Relaxed structures from a DFT study of gaseous OAc; name: the neutral radical of the acetato ligand

They can include metastable forms and fragments. An ion may have rearranged or come apart. Learned potentials proposed many of the starting structures.

The neutral form of the molecule with SMILES CC([O])=O (2 C, 3 H and 2 O atoms, doublet), relaxed in ωB97X-D3(BJ):
7
pbc="F F F"
C -0.681 -0.1 -0.004
C 0.794 0.115 -0.017
O 1.65 -0.797 -0.086
O 1.354 1.233 0.061
H -1.013 -0.145 1.036
H -1.181 0.735 -0.495
H -0.924 -1.042 -0.495

The cation of the molecule with SMILES CC([O])=O (2 C, 3 H and 2 O atoms, charge +1, singlet), relaxed in ωB97X-D3(BJ):
7
pbc="F F F"
C -0.895 0.286 0.123
C 1.449 -0.406 -0.227
O 2.308 -1.13 -0.13
O 0.579 0.414 -0.366
H -0.833 0.218 1.206
H -1.32 1.217 -0.236
H -1.289 -0.598 -0.371

The anion of the molecule with SMILES CC([O])=O (2 C, 3 H and 2 O atoms, charge -1, singlet), relaxed in ωB97X-D3(BJ):
7
pbc="F F F"
C -0.633 -0.107 0.155
C 0.85 0.14 -0.24
O 1.529 -0.885 -0.482
O 1.213 1.34 -0.249
H -0.7 -0.135 1.248
H -1.269 0.71 -0.198
H -0.99 -1.064 -0.234
